Relaxed crystal structures

MgSnSb2 (I-42d), relaxed in HSEsol:
{"group": "I-42d", "cell": {"a": 6.506, "c": 12.753}, "sites": [["Mg", "4a", 0, 0, 0], ["Sn", "4b", 0, 0, 0.5], ["Sb", "8d", 0.2512, 0.25, 0.125]]}

Mg8Sn8Sb15N (C2), relaxed in HSEsol:
{"group": "C2", "cell": {"a": 12.808, "b": 12.938, "c": 13.756, "beta": 117.04}, "sites": [["Mg", "4c", 0.1411, 0, 0.5884], ["Mg", "4c", 0.1846, 0.3045, 0.1162], ["Mg", "4c", 0.1941, 0.5441, 0.6187], ["Mg", "4c", 0.1939, 0.7898, 0.1493], ["Sn", "4c", 0.0472, 0.8069, 0.396], ["Sn", "4c", 0.0507, 0.5559, 0.8608], ["Sn", "4c", 0.0635, 0.2887, 0.3756], ["Sn", "4c", 0.072, 0.0447, 0.8796], ["Sb", "2a", 0, 0.1716, 0], ["Sb", "2a", 0, 0.6796, 0], ["Sb", "2b", 0, 0.419, 0.5], ["Sb", "4c", 0.1118, 0.9208, 0.2606], ["Sb", "4c", 0.1244, 0.1521, 0.7306], ["Sb", "4c", 0.1338, 0.6777, 0.7425], ["Sb", "4c", 0.1362, 0.4223, 0.2603], ["Sb", "4c", 0.2396, 0.423, 0.9764], ["Sb", "4c", 0.2439, 0.6742, 0.4849], ["N", "2b", 0, 0.8994, 0.5]]}

Mg8Sn8Sb15Se (C2), relaxed in HSEsol:
{"group": "C2", "cell": {"a": 13.008, "b": 12.894, "c": 14.239, "beta": 116.26}, "sites": [["Mg", "4c", 0.0559, 0, 0.3885], ["Mg", "4c", 0.0582, 0.4794, 0.3765], ["Mg", "4c", 0.0613, 0.2351, 0.872], ["Mg", "4c", 0.0682, 0.7415, 0.8755], ["Sn", "4c", 0.1845, 0.4872, 0.1209], ["Sn", "4c", 0.1853, 0.9861, 0.1291], ["Sn", "4c", 0.1856, 0.739, 0.6255], ["Sn", "4c", 0.2052, 0.2307, 0.6295], ["Sb", "2a", 0, 0.359, 0], ["Sb", "2a", 0, 0.8626, 0], ["Sb", "2b", 0, 0.6138, 0.5], ["Sb", "4c", 0.1097, 0.6054, 0.2425], ["Sb", "4c", 0.1234, 0.8712, 0.7472], ["Sb", "4c", 0.1261, 0.1133, 0.2571], ["Sb", "4c", 0.1317, 0.3566, 0.7482], ["Sb", "4c", 0.2437, 0.866, 0.4985], ["Sb", "4c", 0.2476, 0.1124, 0.0024], ["Se", "2b", 0, 0.1327, 0.5]]}

Mg8Sn8Sb15S (C2), relaxed in HSEsol:
{"group": "C2", "cell": {"a": 12.979, "b": 12.868, "c": 14.201, "beta": 116.44}, "sites": [["Mg", "4c", 0.0553, 0, 0.3939], ["Mg", "4c", 0.0591, 0.4735, 0.3765], ["Mg", "4c", 0.0621, 0.227, 0.8735], ["Mg", "4c", 0.0658, 0.736, 0.8723], ["Sn", "4c", 0.1852, 0.4809, 0.1201], ["Sn", "4c", 0.1856, 0.7338, 0.6257], ["Sn", "4c", 0.1858, 0.9776, 0.1314], ["Sn", "4c", 0.1997, 0.2223, 0.6252], ["Sb", "2a", 0, 0.3521, 0], ["Sb", "2a", 0, 0.8546, 0], ["Sb", "2b", 0, 0.6077, 0.5], ["Sb", "4c", 0.1132, 0.5992, 0.2439], ["Sb", "4c", 0.1206, 0.8677, 0.7448], ["Sb", "4c", 0.1262, 0.1066, 0.2584], ["Sb", "4c", 0.1293, 0.3479, 0.7468], ["Sb", "4c", 0.2429, 0.86, 0.4976], ["Sb", "4c", 0.2496, 0.1054, 0.0062], ["S", "2b", 0, 0.1257, 0.5]]}

Mg8Sn8Sb15F (C2), relaxed in HSEsol:
{"group": "C2", "cell": {"a": 12.64, "b": 13.36, "c": 13.701, "beta": 116.64}, "sites": [["Mg", "4c", 0.1534, 0, 0.6029], ["Mg", "4c", 0.1764, 0.7511, 0.1393], ["Mg", "4c", 0.1882, 0.2428, 0.1168], ["Mg", "4c", 0.2036, 0.4803, 0.6246], ["Sn", "4c", 0.0352, 0.7345, 0.4059], ["Sn", "4c", 0.0466, 0.4954, 0.8619], ["Sn", "4c", 0.0698, 0.2466, 0.3735], ["Sn", "4c", 0.0744, 0.9935, 0.8752], ["Sb", "2a", 0, 0.1117, 0], ["Sb", "2a", 0, 0.6207, 0], ["Sb", "2b", 0, 0.3682, 0.5], ["Sb", "4c", 0.0958, 0.8606, 0.2702], ["Sb", "4c", 0.1279, 0.129, 0.7496], ["Sb", "4c", 0.1375, 0.6093, 0.7467], ["Sb", "4c", 0.1514, 0.3738, 0.2602], ["Sb", "4c", 0.2414, 0.3713, 0.9821], ["Sb", "4c", 0.2434, 0.6237, 0.4966], ["F", "2b", 0, 0.9628, 0.5]]}

Mg8Sn8Sb15P (C2), relaxed in HSEsol:
{"group": "C2", "cell": {"a": 12.926, "b": 12.98, "c": 14.142, "beta": 116.96}, "sites": [["Mg", "4c", 0.1694, 0, 0.6094], ["Mg", "4c", 0.1859, 0.2677, 0.1221], ["Mg", "4c", 0.1891, 0.5132, 0.6241], ["Mg", "4c", 0.1895, 0.763, 0.133], ["Sn", "4c", 0.0581, 0.5184, 0.8704], ["Sn", "4c", 0.0577, 0.7678, 0.3824], ["Sn", "4c", 0.0624, 0.2625, 0.374], ["Sn", "4c", 0.0662, 0.014, 0.8767], ["Sb", "2a", 0, 0.1391, 0], ["Sb", "2a", 0, 0.6427, 0], ["Sb", "2b", 0, 0.3878, 0.5], ["Sb", "4c", 0.1197, 0.8896, 0.2538], ["Sb", "4c", 0.125, 0.1333, 0.7439], ["Sb", "4c", 0.1276, 0.6423, 0.7479], ["Sb", "4c", 0.129, 0.3911, 0.2536], ["Sb", "4c", 0.2459, 0.3906, 0.9919], ["Sb", "4c", 0.249, 0.6402, 0.4978], ["P", "2b", 0, 0.8782, 0.5]]}

Mg8Sn8Sb15O (C2), relaxed in HSEsol:
{"group": "C2", "cell": {"a": 12.858, "b": 12.864, "c": 13.925, "beta": 117.25}, "sites": [["Mg", "4c", 0.1384, 0, 0.5881], ["Mg", "4c", 0.1865, 0.3031, 0.1198], ["Mg", "4c", 0.1897, 0.5463, 0.6207], ["Mg", "4c", 0.1951, 0.7858, 0.1429], ["Sn", "4c", 0.0487, 0.5532, 0.8598], ["Sn", "4c", 0.0612, 0.2862, 0.3749], ["Sn", "4c", 0.0618, 0.8075, 0.3938], ["Sn", "4c", 0.0708, 0.0431, 0.8813], ["Sb", "2a", 0, 0.1725, 0], ["Sb", "2a", 0, 0.6753, 0], ["Sb", "2b", 0, 0.4166, 0.5], ["Sb", "4c", 0.1187, 0.9217, 0.2537], ["Sb", "4c", 0.125, 0.1486, 0.7343], ["Sb", "4c", 0.1251, 0.6807, 0.7408], ["Sb", "4c", 0.1382, 0.4198, 0.2634], ["Sb", "4c", 0.2386, 0.4213, 0.9788], ["Sb", "4c", 0.2498, 0.1666, 0.512], ["O", "2b", 0, 0.9082, 0.5]]}

Mg8Sn8BiSb15 (C2), relaxed in HSEsol:
{"group": "C2", "cell": {"a": 13.096, "b": 13.048, "c": 14.285, "beta": 117.27}, "sites": [["Mg", "4c", 0.0619, 0, 0.8745], ["Mg", "4c", 0.0629, 0.7518, 0.3747], ["Mg", "4c", 0.0642, 0.2512, 0.3765], ["Mg", "4c", 0.0657, 0.4962, 0.8687], ["Sn", "4c", 0.1863, 0.0013, 0.6254], ["Sn", "4c", 0.1866, 0.2507, 0.1241], ["Sn", "4c", 0.1879, 0.5013, 0.624], ["Sn", "4c", 0.188, 0.7485, 0.1256], ["Bi", "2a", 0, 0.6166, 0], ["Sb", "2a", 0, 0.1256, 0], ["Sb", "2b", 0, 0.3772, 0.5], ["Sb", "2b", 0, 0.8763, 0.5], ["Sb", "4c", 0.1232, 0.1261, 0.7492], ["Sb", "4c", 0.1266, 0.6274, 0.7482], ["Sb", "4c", 0.127, 0.8755, 0.2498], ["Sb", "4c", 0.1275, 0.3754, 0.2509], ["Sb", "4c", 0.2486, 0.8737, 0.0001], ["Sb", "4c", 0.2495, 0.625, 0.4983]]}

Mg8Sn8Sb15Te (C2), relaxed in HSEsol:
{"group": "C2", "cell": {"a": 13.063, "b": 12.931, "c": 14.29, "beta": 116}, "sites": [["Mg", "4c", 0.0572, 0, 0.3768], ["Mg", "4c", 0.0573, 0.5122, 0.3791], ["Mg", "4c", 0.0602, 0.759, 0.8697], ["Mg", "4c", 0.072, 0.2619, 0.8803], ["Sn", "4c", 0.183, 0.0084, 0.1218], ["Sn", "4c", 0.1854, 0.2589, 0.6248], ["Sn", "4c", 0.1848, 0.5105, 0.1255], ["Sn", "4c", 0.2141, 0.7551, 0.6363], ["Sb", "2a", 0, 0.3862, 0], ["Sb", "2a", 0, 0.8804, 0], ["Sb", "2b", 0, 0.1349, 0.5], ["Sb", "4c", 0.1036, 0.1262, 0.24], ["Sb", "4c", 0.1265, 0.6356, 0.2548], ["Sb", "4c", 0.1276, 0.3889, 0.7506], ["Sb", "4c", 0.1349, 0.8817, 0.7502], ["Sb", "4c", 0.2444, 0.387, 0.4993], ["Sb", "4c", 0.2447, 0.6348, 0.9967], ["Te", "2b", 0, 0.6544, 0.5]]}

Mg8Sn8Sb15As (C2), relaxed in HSEsol:
{"group": "C2", "cell": {"a": 12.963, "b": 12.996, "c": 14.19, "beta": 117.01}, "sites": [["Mg", "4c", 0.1755, 0, 0.6143], ["Mg", "4c", 0.1864, 0.2619, 0.123], ["Mg", "4c", 0.1885, 0.509, 0.6245], ["Mg", "4c", 0.189, 0.7587, 0.1305], ["Sn", "4c", 0.0592, 0.7623, 0.3801], ["Sn", "4c", 0.0595, 0.5126, 0.8719], ["Sn", "4c", 0.0624, 0.2584, 0.3743], ["Sn", "4c", 0.0649, 0.0095, 0.8761], ["Sb", "2a", 0, 0.1343, 0], ["Sb", "2a", 0, 0.6368, 0], ["Sb", "2b", 0, 0.3834, 0.5], ["Sb", "4c", 0.1213, 0.8849, 0.2526], ["Sb", "4c", 0.1248, 0.1305, 0.7459], ["Sb", "4c", 0.1265, 0.6369, 0.7486], ["Sb", "4c", 0.1273, 0.3858, 0.2523], ["Sb", "4c", 0.2472, 0.3858, 0.9945], ["Sb", "4c", 0.2491, 0.6356, 0.4987], ["As", "2b", 0, 0.8778, 0.5]]}

Mg8Sn8Sb15As (C2), relaxed in HSE06:
{"group": "C2", "cell": {"a": 13.073, "b": 13.104, "c": 14.32, "beta": 117.01}, "sites": [["Mg", "4c", 0.1757, 0, 0.6148], ["Mg", "4c", 0.1866, 0.2613, 0.1232], ["Mg", "4c", 0.1884, 0.5086, 0.6246], ["Mg", "4c", 0.1888, 0.7583, 0.1301], ["Sn", "4c", 0.0594, 0.7622, 0.3803], ["Sn", "4c", 0.0597, 0.5119, 0.8719], ["Sn", "4c", 0.0625, 0.2581, 0.3744], ["Sn", "4c", 0.0647, 0.009, 0.876], ["Sb", "2a", 0, 0.1341, 0], ["Sb", "2a", 0, 0.6364, 0], ["Sb", "2b", 0, 0.3833, 0.5], ["Sb", "4c", 0.1219, 0.8844, 0.2526], ["Sb", "4c", 0.125, 0.1304, 0.7461], ["Sb", "4c", 0.1264, 0.6364, 0.7484], ["Sb", "4c", 0.1277, 0.3852, 0.2522], ["Sb", "4c", 0.2474, 0.385, 0.9949], ["Sb", "4c", 0.2492, 0.6348, 0.4989], ["As", "2b", 0, 0.8782, 0.5]]}
